Relaxed point defects in GeSi3 (R-3m)

Each is one defect in a periodic cell, named by the atoms that it adds and removes. Nearby atoms may have rearranged, and its site needn't be the most stable one. Unless it was free, the lattice is the bulk crystal's, which may come from another functional.

One Ge vacancy (Ge11Si36, charge +2), loosely relaxed in r2SCAN+rVV10:
47
Lattice="7.7556 -4.4777 3.1646 0 -8.9554 -3.1646 3.8778 6.7166 -9.4939" pbc="T T T"
Si 3.857 0.156 -10.656
Si 6.029 -3.496 -10.618
Si 9.677 -3.345 -8.368
Si 5.737 -3.324 -8.305
Si 3.868 -0.071 -8.318
Ge 7.755 -0.011 -8.299
Si 5.811 3.316 -8.342
Ge 7.74 -4.476 -7.574
Si 3.852 -4.47 -7.521
Si 5.802 -1.12 -7.505
Si 9.717 -1.137 -7.518
Ge 3.85 2.222 -7.535
Si 7.758 2.253 -7.516
Si 5.8 -7.816 -5.162
Si 9.752 -7.794 -5.214
Si 3.878 -4.504 -5.164
Si 9.692 -1.092 -5.18
Si 7.752 2.232 -5.181
Si 1.923 -7.85 -5.081
Ge 7.755 -4.452 -5.13
Si 1.92 -1.11 -5.149
Si 5.831 -1.105 -5.149
Ge 3.863 2.214 -5.094
Ge 7.765 -8.941 -4.42
Si 1.959 -5.615 -4.374
Si 5.796 -5.6 -4.358
Ge 3.876 -2.249 -4.372
Si 9.714 1.149 -4.424
Si 9.696 -5.61 -4.346
Si 7.75 -2.184 -4.338
Si 1.889 1.084 -4.311
Si 5.847 1.099 -4.347
Si 3.889 -8.949 -2.03
Ge 7.781 -8.924 -1.973
Si 1.946 -5.618 -2.036
Si 5.852 -5.581 -1.997
Si 7.767 -2.258 -1.982
Ge 3.894 -2.259 -1.944
Si 5.817 -10.082 -1.218
Ge 3.898 -6.711 -1.218
Si 7.757 -6.664 -1.159
Si 1.911 -3.392 -1.189
Si 5.87 -3.387 -1.161
Si 3.883 0.015 -1.207
Si 7.754 -6.742 1.219
Si 5.794 -3.351 1.219
Ge 7.713 -4.497 2.144

One Ge vacancy (Ge11Si36, charge -2, atomic moments summing to 0.9 μB), loosely relaxed in r2SCAN+rVV10:
47
Lattice="7.7556 -4.4777 3.1646 0 -8.9554 -3.1646 3.8778 6.7166 -9.4939" pbc="T T T"
Si 5.633 -3.256 -10.917
Si 3.772 -0.298 -10.757
Si 5.735 -3.302 -8.482
Si 3.855 -0.018 -8.393
Si 9.741 -3.368 -8.292
Ge 7.767 0 -8.287
Si 5.846 3.404 -8.334
Si 9.865 -7.606 -7.592
Ge 7.699 -4.434 -7.622
Ge 3.872 2.249 -7.586
Si 3.871 -4.427 -7.547
Si 5.772 -1.121 -7.55
Si 9.735 -1.136 -7.506
Si 7.763 2.281 -7.514
Si 5.81 -7.821 -5.164
Si 9.723 -7.783 -5.222
Si 3.874 -4.505 -5.17
Ge 7.758 -4.431 -5.164
Si 5.841 -1.106 -5.176
Si 7.785 2.227 -5.155
Si 1.915 -1.106 -5.146
Si 9.713 -0.96 -5.145
Ge 3.877 2.24 -5.132
Si 3.9 -8.939 -4.351
Ge 7.782 -8.937 -4.388
Si 5.809 -5.587 -4.351
Ge 3.891 -2.247 -4.359
Si 7.795 -2.156 -4.351
Si 5.855 1.119 -4.363
Si 1.965 -5.649 -4.342
Si 9.713 -5.588 -4.347
Si 1.916 1.102 -4.306
Si 3.856 -9.023 -1.995
Si 1.826 -5.712 -1.981
Si 5.836 -5.587 -1.981
Si 7.761 -2.263 -1.982
Ge 7.76 -8.959 -1.937
Ge 3.883 -2.287 -1.912
Si 1.925 1.069 -1.935
Si 5.787 -10.116 -1.162
Ge 3.862 -6.744 -1.231
Si 1.89 -3.461 -1.196
Si 7.756 -6.688 -1.14
Si 5.875 -3.392 -1.097
Si 7.776 -6.697 1.229
Si 5.917 -3.423 1.306
Ge 7.875 -4.564 2.459

One Ge vacancy (Ge11Si36, charge -4), loosely relaxed in r2SCAN+rVV10:
47
Lattice="7.7556 -4.4777 3.1646 0 -8.9554 -3.1646 3.8778 6.7166 -9.4939" pbc="T T T"
Si 3.926 -0.403 -10.855
Si 5.481 -3.13 -10.826
Si 3.897 -0.042 -8.462
Si 5.808 -3.343 -8.445
Si 9.83 -3.424 -8.294
Ge 7.775 0.009 -8.276
Si 5.818 3.498 -8.288
Si 9.98 -7.695 -7.696
Ge 7.767 -4.483 -7.61
Si 3.894 -4.434 -7.552
Ge 3.883 2.221 -7.608
Si 9.738 -1.176 -7.522
Si 5.79 -1.146 -7.54
Si 7.725 2.307 -7.52
Si 9.739 -7.821 -5.305
Si 5.792 -7.836 -5.155
Si 3.874 -4.505 -5.174
Ge 7.78 -4.477 -5.158
Si 1.914 -1.102 -5.166
Si 5.843 -1.112 -5.166
Si 9.684 -1.031 -5.15
Si 7.853 2.164 -5.15
Ge 3.886 2.226 -5.148
Ge 7.792 -8.934 -4.391
Si 5.812 -5.603 -4.355
Si 9.755 -5.624 -4.386
Ge 3.879 -2.239 -4.365
Si 7.785 -2.207 -4.359
Si 5.87 1.119 -4.361
Si 3.847 -8.91 -4.32
Si 1.965 -5.63 -4.329
Si 1.921 1.108 -4.291
Si 1.845 -5.624 -1.956
Si 5.842 -5.577 -1.984
Si 7.753 -2.269 -1.986
Si 3.792 -9.02 -1.949
Ge 7.746 -8.948 -1.933
Ge 3.867 -2.244 -1.916
Si 1.849 1.074 -1.913
Si 5.76 -10.099 -1.17
Ge 3.861 -6.72 -1.226
Si 1.874 -3.382 -1.166
Si 7.759 -6.676 -1.122
Si 5.841 -3.369 -1.121
Si 7.741 -6.616 1.262
Si 5.878 -3.403 1.256
Ge 7.728 -4.473 2.584

One Ge vacancy (Ge11Si36, charge +1, atomic moments summing to 0.4 μB), relaxed in r2SCAN+rVV10:
47
Lattice="7.7556 -4.4777 3.1646 0 -8.9554 -3.1646 3.8778 6.7166 -9.4939" pbc="T T T"
Si 5.818 -3.387 -10.806
Si 3.808 0.02 -10.683
Si 5.72 -3.303 -8.411
Si 9.686 -3.333 -8.336
Si 3.856 -0.034 -8.332
Ge 7.756 0 -8.295
Si 5.835 3.347 -8.35
Ge 7.707 -4.431 -7.6
Si 9.656 -7.801 -7.524
Si 3.871 -4.447 -7.519
Si 5.785 -1.116 -7.538
Si 9.711 -1.13 -7.518
Ge 3.876 2.236 -7.542
Si 7.763 2.264 -7.525
Si 5.82 -7.817 -5.169
Si 9.749 -7.779 -5.165
Si 3.889 -4.499 -5.156
Ge 7.751 -4.445 -5.153
Si 5.84 -1.098 -5.172
Si 9.709 -1.07 -5.172
Si 7.746 2.264 -5.184
Si 1.962 -7.858 -5.091
Si 1.919 -1.108 -5.135
Ge 3.864 2.24 -5.104
Si 3.917 -8.939 -4.366
Ge 7.773 -8.947 -4.399
Si 1.971 -5.627 -4.363
Ge 3.893 -2.243 -4.361
Si 5.849 1.113 -4.36
Si 5.809 -5.598 -4.348
Si 9.699 -5.584 -4.331
Si 7.76 -2.177 -4.343
Si 1.902 1.092 -4.31
Si 3.879 -8.993 -2.024
Ge 7.778 -8.946 -1.951
Si 1.906 -5.66 -2.019
Si 5.841 -5.592 -1.982
Si 7.766 -2.263 -1.981
Ge 3.9 -2.269 -1.925
Si 5.808 -10.093 -1.19
Ge 3.88 -6.742 -1.223
Si 1.922 -3.435 -1.198
Si 7.756 -6.679 -1.149
Si 5.881 -3.398 -1.121
Si 7.773 -6.763 1.222
Si 5.855 -3.381 1.279
Ge 7.82 -4.552 2.193

One Ge vacancy (Ge11Si36, charge -1, atomic moments summing to 0.4 μB), loosely relaxed in r2SCAN+rVV10:
47
Lattice="7.7556 -4.4777 3.1646 0 -8.9554 -3.1646 3.8778 6.7166 -9.4939" pbc="T T T"
Si 5.643 -3.328 -11.02
Si 3.702 -0.263 -10.8
Si 5.676 -3.283 -8.54
Si 3.828 -0.034 -8.418
Si 5.865 3.338 -8.354
Si 7.782 -6.711 -8.303
Si 9.701 -3.316 -8.292
Ge 7.755 0 -8.293
Ge 7.666 -4.406 -7.651
Si 5.754 -1.117 -7.573
Ge 3.868 2.234 -7.589
Si 9.828 -7.618 -7.512
Si 3.859 -4.43 -7.549
Si 9.722 -1.101 -7.478
Si 7.792 2.264 -7.489
Si 5.825 -7.812 -5.167
Si 9.7 -7.789 -5.168
Si 3.883 -4.5 -5.173
Ge 7.739 -4.417 -5.18
Si 5.838 -1.1 -5.191
Si 1.99 -7.855 -5.119
Si 1.917 -1.104 -5.142
Si 9.714 -0.952 -5.119
Ge 3.885 2.239 -5.136
Si 3.93 -8.945 -4.374
Ge 7.765 -8.942 -4.365
Si 1.969 -5.632 -4.351
Ge 3.902 -2.246 -4.358
Si 5.859 1.12 -4.365
Si 5.809 -5.583 -4.34
Si 9.693 -5.585 -4.344
Si 7.784 -2.147 -4.346
Si 1.92 1.101 -4.317
Si 3.853 -9.022 -2.03
Si 1.815 -5.734 -2.001
Si 5.833 -5.598 -1.967
Si 7.762 -2.261 -1.972
Ge 7.751 -8.947 -1.917
Ge 3.906 -2.304 -1.906
Si 5.777 -10.103 -1.15
Ge 3.85 -6.753 -1.233
Si 1.915 -3.495 -1.205
Si 7.759 -6.673 -1.114
Si 5.905 -3.413 -1.06
Ge 0.246 -0.074 -0.726
Si 7.798 -6.717 1.267
Si 5.947 -3.42 1.371

One Ge vacancy (Ge11Si36, charge -3, atomic moments summing to 0.5 μB), loosely relaxed in r2SCAN+rVV10:
47
Lattice="7.7556 -4.4777 3.1646 0 -8.9554 -3.1646 3.8778 6.7166 -9.4939" pbc="T T T"
Si 5.579 -3.095 -10.868
Si 3.924 -0.375 -10.745
Si 5.782 -3.299 -8.458
Si 3.897 0.002 -8.392
Si 9.822 -3.45 -8.284
Ge 7.775 0.007 -8.28
Si 5.813 3.514 -8.309
Si 9.889 -7.642 -7.748
Ge 7.738 -4.464 -7.623
Si 3.882 -4.413 -7.559
Ge 3.875 2.269 -7.578
Si 9.729 -1.2 -7.529
Si 5.789 -1.123 -7.522
Si 7.708 2.309 -7.532
Si 9.752 -7.778 -5.324
Si 5.802 -7.827 -5.16
Si 3.868 -4.508 -5.177
Ge 7.772 -4.458 -5.169
Si 1.913 -1.104 -5.161
Si 5.839 -1.113 -5.154
Si 9.682 -1.011 -5.167
Si 7.773 2.197 -5.172
Ge 3.856 2.244 -5.121
Ge 7.808 -8.925 -4.414
Si 5.811 -5.593 -4.363
Si 9.747 -5.595 -4.375
Ge 3.876 -2.248 -4.359
Si 7.786 -2.193 -4.352
Si 5.837 1.119 -4.36
Si 3.882 -8.925 -4.319
Si 1.965 -5.653 -4.324
Si 1.9 1.096 -4.268
Si 3.867 -9.013 -1.956
Ge 7.769 -8.964 -1.953
Si 1.859 -5.657 -1.95
Si 5.85 -5.574 -1.992
Si 7.757 -2.264 -1.981
Ge 3.874 -2.259 -1.911
Si 1.862 1.04 -1.874
Si 5.801 -10.127 -1.16
Ge 3.886 -6.723 -1.225
Si 7.759 -6.693 -1.151
Si 1.883 -3.41 -1.177
Si 5.858 -3.379 -1.111
Si 7.742 -6.7 1.219
Si 5.877 -3.429 1.28
Ge 7.722 -4.618 2.539

One Si vacancy (Ge12Si35, charge +2), relaxed in r2SCAN+rVV10:
47
Lattice="7.7556 -4.4777 3.1646 0 -8.9554 -3.1646 3.8778 6.7166 -9.4939" pbc="T T T"
Ge 3.889 -2.295 -11.485
Si 5.853 -3.367 -10.67
Si 3.88 -0.009 -10.684
Si 5.841 3.405 -8.356
Si 5.794 -3.355 -8.323
Si 9.723 -3.389 -8.31
Si 3.854 -0.066 -8.345
Ge 7.75 0.004 -8.249
Si 9.725 -1.152 -7.588
Si 9.647 -7.773 -7.471
Ge 7.758 -4.484 -7.54
Si 3.876 -4.43 -7.493
Si 5.799 -1.136 -7.51
Ge 4.007 2.158 -7.505
Si 7.759 2.265 -7.519
Si 5.791 -7.798 -5.153
Si 5.834 -1.068 -5.169
Si 7.719 2.202 -5.175
Si 9.698 -7.85 -5.134
Si 1.956 -7.823 -5.149
Si 3.88 -4.492 -5.143
Ge 7.787 -4.449 -5.128
Si 1.925 -1.111 -5.14
Ge 3.804 2.277 -5.098
Ge 7.729 -8.947 -4.364
Ge 3.893 -2.242 -4.371
Si 5.808 1.128 -4.36
Si 3.875 -8.918 -4.344
Si 1.967 -5.614 -4.337
Si 5.795 -5.578 -4.332
Si 9.703 -5.615 -4.334
Si 7.731 -2.192 -4.334
Si 1.889 1.097 -4.337
Si 3.889 -8.983 -1.986
Si 1.932 -5.606 -1.982
Si 5.857 -5.572 -1.98
Ge 3.887 -2.226 -1.954
Si 7.769 -2.237 -1.987
Ge 7.765 -8.954 -1.943
Si 5.802 -10.076 -1.185
Ge 3.913 -6.73 -1.215
Si 7.754 -6.699 -1.183
Si 1.933 -3.383 -1.205
Si 5.833 -3.361 -1.196
Si 7.775 -6.74 1.195
Si 5.8 -3.334 1.166
Ge 7.747 -4.479 1.929

One Si vacancy (Ge12Si35, charge -2, atomic moments summing to 0.9 μB), relaxed in r2SCAN+rVV10:
47
Lattice="7.7556 -4.4777 3.1646 0 -8.9554 -3.1646 3.8778 6.7166 -9.4939" pbc="T T T"
Ge 3.778 -2.372 -11.413
Si 5.82 -3.416 -10.684
Si 3.87 -0.067 -10.675
Si 9.739 -3.357 -8.3
Si 5.798 -3.34 -8.316
Si 3.911 0.032 -8.317
Si 5.808 3.303 -8.302
Ge 7.871 -0.067 -8.175
Ge 3.589 2.403 -7.839
Ge 7.762 -4.475 -7.525
Si 3.847 -4.443 -7.543
Si 5.812 -1.116 -7.505
Si 7.75 2.234 -7.471
Si 9.844 -1.23 -7.275
Ge 3.819 2.286 -5.296
Si 1.954 -7.827 -5.154
Si 5.795 -7.787 -5.184
Si 9.69 -7.785 -5.19
Si 3.89 -4.491 -5.172
Si 1.922 -1.077 -5.17
Ge 7.798 -4.312 -5.089
Si 5.869 -1.085 -5.141
Si 7.777 2.195 -5.102
Ge 7.754 -8.936 -4.367
Si 5.835 -5.558 -4.353
Si 9.729 -5.566 -4.374
Ge 3.89 -2.215 -4.396
Si 7.935 -1.955 -4.369
Si 9.552 0.804 -4.361
Si 1.912 1.151 -4.362
Si 5.775 1.159 -4.405
Si 3.887 -8.915 -4.337
Si 1.978 -5.611 -4.331
Si 3.87 -8.993 -1.97
Si 1.922 -5.624 -1.961
Si 5.847 -5.586 -1.986
Ge 3.896 -2.241 -1.963
Si 7.747 -2.232 -2.024
Ge 7.751 -8.955 -1.94
Si 5.795 -10.11 -1.163
Si 7.773 -6.687 -1.168
Si 1.948 -3.382 -1.169
Si 5.857 -3.365 -1.176
Ge 3.907 -6.735 -1.149
Si 7.759 -6.793 1.191
Si 5.8 -3.378 1.19
Ge 7.762 -4.525 1.973

One Si vacancy (Ge12Si35, charge -4), loosely relaxed in r2SCAN+rVV10:
47
Lattice="7.7556 -4.4777 3.1646 0 -8.9554 -3.1646 3.8778 6.7166 -9.4939" pbc="T T T"
Ge 3.805 -2.278 -11.393
Si 5.824 -3.387 -10.674
Si 3.854 0.01 -10.64
Si 5.81 -3.326 -8.301
Si 9.719 -3.265 -8.272
Si 3.866 0.138 -8.264
Ge 7.832 -0.045 -8.209
Si 5.697 3.315 -8.249
Ge 3.294 2.589 -7.781
Ge 7.779 -4.514 -7.554
Si 3.88 -4.473 -7.525
Si 5.769 -1.087 -7.503
Si 7.699 2.262 -7.49
Si 9.734 -1.156 -7.148
Ge 3.896 2.252 -5.293
Si 5.812 -7.82 -5.185
Si 9.741 -7.822 -5.246
Si 3.89 -4.506 -5.157
Si 1.937 -1.104 -5.171
Ge 7.783 -4.39 -5.106
Si 5.968 -1.149 -5.129
Si 7.865 2.135 -5.115
Si 8.094 -2.058 -4.467
Si 9.709 0.722 -4.452
Ge 7.789 -8.969 -4.413
Si 5.832 -5.602 -4.359
Si 9.741 -5.61 -4.383
Ge 3.927 -2.225 -4.388
Si 1.952 1.136 -4.367
Si 5.84 1.112 -4.394
Si 3.89 -8.927 -4.345
Si 1.968 -5.616 -4.328
Si 7.776 -2.273 -2.095
Si 3.875 -8.981 -1.978
Ge 7.76 -8.959 -1.968
Si 1.904 -5.588 -1.958
Si 5.84 -5.595 -1.992
Si 1.952 1.12 -1.995
Ge 3.875 -2.253 -1.949
Si 5.799 -10.092 -1.153
Ge 3.877 -6.72 -1.166
Si 7.772 -6.692 -1.157
Si 5.869 -3.365 -1.183
Si 1.9 -3.362 -1.131
Si 7.68 -6.8 1.216
Si 5.775 -3.361 1.184
Ge 7.748 -4.508 1.982

One Si vacancy (Ge12Si35, charge +1, atomic moments summing to 0.4 μB), relaxed in r2SCAN+rVV10:
47
Lattice="7.7556 -4.4777 3.1646 0 -8.9554 -3.1646 3.8778 6.7166 -9.4939" pbc="T T T"
Ge 3.846 -2.346 -11.464
Si 5.841 -3.4 -10.68
Si 3.887 -0.055 -10.688
Si 9.74 -3.408 -8.31
Si 5.788 -3.347 -8.327
Si 3.884 -0.049 -8.347
Si 5.841 3.356 -8.346
Ge 7.818 -0.035 -8.198
Ge 3.814 2.25 -7.7
Ge 7.749 -4.462 -7.535
Si 3.859 -4.428 -7.519
Si 9.811 -1.217 -7.472
Si 5.813 -1.132 -7.513
Si 7.763 2.248 -7.497
Si 5.79 -7.785 -5.172
Si 3.882 -4.487 -5.159
Si 5.826 -1.044 -5.171
Ge 3.792 2.299 -5.218
Si 1.963 -7.821 -5.148
Si 9.683 -7.814 -5.132
Ge 7.802 -4.402 -5.117
Si 1.92 -1.086 -5.145
Si 7.716 2.226 -5.148
Ge 3.891 -2.227 -4.385
Si 5.774 1.165 -4.389
Si 3.887 -8.915 -4.343
Ge 7.733 -8.928 -4.345
Si 1.974 -5.611 -4.327
Si 5.809 -5.56 -4.337
Si 9.724 -5.591 -4.339
Si 7.737 -2.128 -4.316
Si 1.904 1.127 -4.346
Si 9.576 1.087 -4.303
Si 3.885 -8.999 -1.981
Si 1.941 -5.622 -1.966
Si 5.854 -5.578 -1.979
Ge 3.902 -2.229 -1.962
Si 7.764 -2.219 -1.968
Ge 7.757 -8.953 -1.927
Si 5.802 -10.1 -1.173
Ge 3.923 -6.749 -1.175
Si 7.764 -6.693 -1.172
Si 1.961 -3.384 -1.197
Si 5.845 -3.365 -1.185
Si 7.795 -6.763 1.194
Si 5.806 -3.361 1.179
Ge 7.76 -4.503 1.941

One Si vacancy (Ge12Si35, charge -1, atomic moments summing to 0.5 μB), loosely relaxed in r2SCAN+rVV10:
47
Lattice="7.7556 -4.4777 3.1646 0 -8.9554 -3.1646 3.8778 6.7166 -9.4939" pbc="T T T"
Ge 3.742 -2.46 -11.446
Si 5.81 -3.435 -10.689
Si 3.867 -0.132 -10.699
Si 7.713 -6.72 -8.28
Si 9.762 -3.357 -8.277
Si 5.793 -3.348 -8.322
Si 3.927 -0.043 -8.348
Si 5.775 3.296 -8.341
Ge 7.914 -0.078 -8.134
Ge 3.578 2.303 -7.899
Si 3.836 -4.432 -7.546
Ge 7.77 -4.443 -7.509
Si 5.849 -1.132 -7.495
Si 7.727 2.235 -7.481
Si 9.939 -1.219 -7.254
Ge 3.76 2.307 -5.32
Si 1.953 -7.83 -5.15
Si 9.654 -7.814 -5.189
Si 5.785 -7.741 -5.186
Si 3.882 -4.484 -5.172
Si 1.946 -1.093 -5.176
Ge 7.855 -4.237 -5.077
Si 5.902 -1.049 -5.134
Si 9.734 -5.584 -4.384
Si 5.856 -5.496 -4.35
Ge 3.928 -2.211 -4.398
Si 9.42 0.794 -4.366
Si 1.901 1.132 -4.358
Si 5.729 1.192 -4.415
Si 3.891 -8.906 -4.339
Ge 7.719 -8.923 -4.341
Si 1.978 -5.618 -4.325
Si 7.992 -1.855 -4.287
Si 3.867 -9.007 -1.974
Si 1.936 -5.666 -1.954
Si 5.855 -5.579 -1.986
Ge 3.904 -2.236 -1.967
Si 7.747 -2.216 -1.969
Ge 7.748 -8.951 -1.925
Si 7.782 -6.686 -1.181
Si 1.962 -3.401 -1.202
Si 5.85 -3.361 -1.176
Si 5.795 -10.1 -1.142
Ge 3.938 -6.758 -1.128
Si 7.802 -6.777 1.166
Si 5.781 -3.359 1.194
Ge 7.746 -4.522 1.953

One Si vacancy (Ge12Si35, charge -3, atomic moments summing to 0.5 μB), loosely relaxed in r2SCAN+rVV10:
47
Lattice="7.7556 -4.4777 3.1646 0 -8.9554 -3.1646 3.8778 6.7166 -9.4939" pbc="T T T"
Ge 3.817 -2.313 -11.387
Si 5.849 -3.381 -10.674
Si 3.859 -0.016 -10.659
Si 5.809 -3.327 -8.305
Si 9.713 -3.342 -8.303
Si 3.858 0.141 -8.293
Si 5.797 3.331 -8.264
Ge 7.836 -0.074 -8.182
Ge 3.473 2.607 -7.807
Ge 7.764 -4.538 -7.553
Si 3.874 -4.445 -7.509
Si 5.752 -1.082 -7.517
Si 7.751 2.231 -7.477
Si 9.732 -1.271 -7.158
Ge 3.86 2.292 -5.281
Si 5.802 -7.802 -5.193
Si 9.734 -7.784 -5.191
Si 1.907 -1.091 -5.153
Si 5.878 -1.123 -5.153
Si 3.882 -4.506 -5.146
Ge 7.776 -4.364 -5.116
Si 7.855 2.112 -5.103
Si 7.993 -2 -4.526
Si 3.887 -8.92 -4.356
Ge 7.779 -8.943 -4.404
Si 5.83 -5.587 -4.354
Si 9.725 -5.567 -4.366
Ge 3.884 -2.225 -4.388
Si 9.704 0.738 -4.358
Si 5.812 1.125 -4.408
Si 1.926 1.151 -4.378
Si 1.963 -5.624 -4.325
Si 7.779 -2.232 -2.125
Si 3.889 -8.977 -1.988
Ge 7.758 -8.957 -1.964
Si 1.917 -5.608 -1.953
Si 5.843 -5.593 -1.987
Ge 3.883 -2.248 -1.956
Si 1.945 1.118 -2
Si 5.802 -10.105 -1.173
Si 5.88 -3.357 -1.207
Ge 3.898 -6.729 -1.149
Si 7.752 -6.7 -1.13
Si 1.93 -3.379 -1.139
Si 5.799 -3.37 1.168
Si 7.691 -6.826 1.256
Ge 7.75 -4.524 1.987

One interstitial Ge atom (Ge13Si36, charge +2), loosely relaxed in r2SCAN+rVV10:
49
Lattice="7.7556 -4.4777 3.1646 0 -8.9554 -3.1646 3.8778 6.7166 -9.4939" pbc="T T T"
Ge 4.078 -2.34 -11.372
Si 6.015 -3.461 -10.602
Si 3.964 0.032 -10.62
Ge 9.754 -5.6 -9.07
Si 5.809 -3.36 -8.276
Si 3.913 -0.042 -8.27
Ge 7.786 -0.047 -8.285
Si 5.855 3.328 -8.319
Si 9.747 -3.243 -8.249
Si 3.904 -4.486 -7.488
Si 5.832 -1.146 -7.486
Ge 3.911 2.219 -7.515
Si 7.757 2.213 -7.525
Si 9.727 -7.891 -7.443
Ge 7.737 -4.473 -7.446
Si 9.769 -1.046 -7.442
Si 5.83 -7.858 -5.125
Si 2.038 -7.814 -5.146
Si 9.752 -7.832 -5.096
Si 3.928 -4.523 -5.139
Si 5.863 -1.153 -5.137
Si 1.959 -1.124 -5.125
Si 9.712 -1.127 -5.113
Si 7.698 2.139 -5.096
Ge 3.892 2.218 -5.098
Ge 7.808 -4.503 -5.033
Ge 7.789 -8.981 -4.368
Ge 3.904 -2.269 -4.376
Si 3.919 -8.967 -4.337
Si 2.023 -5.623 -4.329
Si 5.83 -5.642 -4.343
Si 9.762 -5.627 -4.303
Si 7.785 -2.226 -4.327
Si 5.782 1.028 -4.295
Si 1.943 1.085 -4.328
Si 3.945 -8.987 -1.984
Si 1.985 -5.594 -1.985
Si 5.88 -5.625 -1.997
Ge 3.907 -2.258 -1.963
Si 7.8 -2.277 -1.982
Ge 7.846 -8.965 -1.949
Si 5.874 -3.399 -1.28
Si 5.867 -10.057 -1.196
Ge 3.926 -6.734 -1.201
Si 7.795 -6.71 -1.18
Si 1.967 -3.391 -1.171
Si 5.837 -3.375 1.072
Si 7.811 -6.776 1.168
Ge 7.863 -4.517 1.924

One interstitial Ge atom (Ge13Si36, charge +4), relaxed in r2SCAN+rVV10:
49
Lattice="7.7556 -4.4777 3.1646 0 -8.9554 -3.1646 3.8778 6.7166 -9.4939" pbc="T T T"
Ge 3.838 -2.24 -11.456
Si 5.817 -3.26 -10.615
Si 3.844 0.009 -10.649
Ge 6.783 1.652 -9.485
Si 5.795 -3.355 -8.287
Si 9.696 -3.379 -8.33
Si 3.848 -0.032 -8.306
Si 7.719 -6.748 -8.174
Si 5.719 3.47 -8.214
Ge 7.789 -0.146 -8.119
Si 9.67 -7.85 -7.482
Ge 7.746 -4.47 -7.513
Si 3.869 -4.446 -7.524
Si 5.714 -1.156 -7.457
Si 9.824 -1.204 -7.456
Ge 3.822 2.201 -7.495
Si 7.822 2.358 -7.357
Si 3.913 -4.49 -5.187
Si 1.933 -1.094 -5.166
Si 5.807 -7.831 -5.13
Si 9.713 -7.822 -5.139
Ge 7.764 -4.473 -5.097
Si 5.843 -1.102 -5.109
Si 9.649 -1.097 -5.12
Ge 3.876 2.247 -5.082
Si 1.989 -5.593 -4.485
Ge 7.763 -8.961 -4.398
Si 3.878 -8.921 -4.366
Si 5.802 -5.611 -4.381
Ge 3.86 -2.25 -4.41
Si 1.916 1.103 -4.36
Si 9.7 -5.621 -4.345
Si 7.745 -2.228 -4.333
Si 5.8 1.094 -4.304
Si 1.826 -5.629 -2.136
Si 3.89 -9.109 -2.037
Ge 7.763 -8.95 -1.986
Si 5.911 -5.541 -2.035
Si 7.774 -2.256 -1.987
Ge 3.949 -2.218 -1.996
Si 1.968 1.123 -2.012
Ge 3.996 -6.822 -1.379
Si 1.9 -3.229 -1.273
Si 5.84 -10.081 -1.173
Si 7.786 -6.702 -1.218
Si 5.863 -3.36 -1.189
Si 7.685 -6.677 1.122
Si 5.83 -3.325 1.154
Ge 7.771 -4.446 1.963

One interstitial Ge atom (Ge13Si36, charge -2), loosely relaxed in r2SCAN+rVV10:
49
Lattice="7.7556 -4.4777 3.1646 0 -8.9554 -3.1646 3.8778 6.7166 -9.4939" pbc="T T T"
Ge 3.7 -2.088 -11.582
Si 3.846 0.068 -10.649
Si 7.059 -3.933 -10.448
Ge 4.521 -3.846 -10.215
Si 5.783 3.324 -8.357
Si 9.715 -3.312 -8.296
Si 3.814 -0.114 -8.314
Si 5.808 -3.373 -8.226
Ge 7.734 0.01 -8.239
Ge 3.787 2.163 -7.579
Si 3.861 -4.477 -7.464
Ge 7.786 -4.489 -7.483
Si 5.767 -1.136 -7.515
Si 9.679 -1.13 -7.493
Si 7.696 2.294 -7.501
Si 9.701 -7.854 -5.172
Si 1.922 -7.798 -5.176
Si 5.786 -7.796 -5.17
Si 5.788 -1.118 -5.161
Si 9.607 -1.09 -5.154
Si 7.642 2.216 -5.154
Si 3.843 -4.528 -5.11
Ge 7.764 -4.486 -5.055
Si 1.893 -1.102 -5.128
Ge 3.815 2.232 -5.136
Si 3.855 -8.889 -4.404
Ge 7.732 -8.947 -4.371
Ge 3.836 -2.257 -4.379
Si 1.865 1.127 -4.361
Si 5.759 1.1 -4.36
Si 9.549 1.151 -4.381
Si 9.682 -5.672 -4.311
Si 1.954 -5.616 -4.302
Si 5.781 -5.596 -4.33
Si 7.713 -2.208 -4.344
Si 3.975 -8.86 -2.082
Si 1.891 -5.569 -1.958
Si 5.804 -5.558 -1.979
Ge 3.841 -2.211 -1.963
Si 7.706 -2.24 -1.986
Ge 7.791 -8.939 -1.95
Si 5.812 -10.028 -1.173
Ge 3.856 -6.674 -1.166
Si 7.723 -6.681 -1.183
Si 1.87 -3.331 -1.21
Si 5.786 -3.338 -1.189
Si 7.7 -6.738 1.167
Si 5.708 -3.279 1.159
Ge 7.691 -4.446 1.856

One interstitial Ge atom (Ge13Si36, charge -1, atomic moments summing to 0.3 μB), loosely relaxed in r2SCAN+rVV10:
49
Lattice="7.7556 -4.4777 3.1646 0 -8.9554 -3.1646 3.8778 6.7166 -9.4939" pbc="T T T"
Ge 3.677 -2.097 -11.574
Si 3.844 0.068 -10.658
Si 7.037 -3.908 -10.371
Ge 4.522 -3.889 -10.247
Si 5.776 3.291 -8.359
Si 9.698 -3.324 -8.317
Si 3.815 -0.107 -8.325
Ge 7.737 0.02 -8.257
Si 5.807 -3.36 -8.204
Ge 3.78 2.159 -7.569
Si 3.843 -4.466 -7.481
Ge 7.781 -4.495 -7.477
Si 5.772 -1.116 -7.519
Si 9.675 -1.132 -7.503
Si 7.714 2.305 -7.501
Si 1.932 -7.8 -5.166
Si 5.778 -7.8 -5.163
Si 9.685 -7.84 -5.174
Si 5.79 -1.111 -5.161
Si 9.611 -1.091 -5.159
Si 7.623 2.221 -5.158
Si 3.854 -4.519 -5.119
Ge 7.765 -4.481 -5.051
Si 1.898 -1.104 -5.126
Ge 3.807 2.236 -5.129
Si 3.858 -8.9 -4.393
Ge 7.729 -8.947 -4.371
Ge 3.843 -2.254 -4.373
Si 1.859 1.125 -4.35
Si 5.747 1.104 -4.353
Si 9.528 1.152 -4.386
Si 9.685 -5.66 -4.308
Si 1.965 -5.609 -4.31
Si 5.783 -5.593 -4.332
Si 7.709 -2.205 -4.344
Si 3.98 -8.861 -2.065
Ge 7.805 -8.939 -1.954
Si 1.892 -5.565 -1.964
Si 5.813 -5.561 -1.983
Ge 3.845 -2.217 -1.959
Si 7.706 -2.242 -1.987
Si 5.832 -10.036 -1.195
Ge 3.856 -6.669 -1.178
Si 7.729 -6.683 -1.186
Si 1.869 -3.331 -1.211
Si 5.792 -3.343 -1.194
Si 7.7 -6.738 1.164
Si 5.745 -3.294 1.155
Ge 7.709 -4.457 1.868
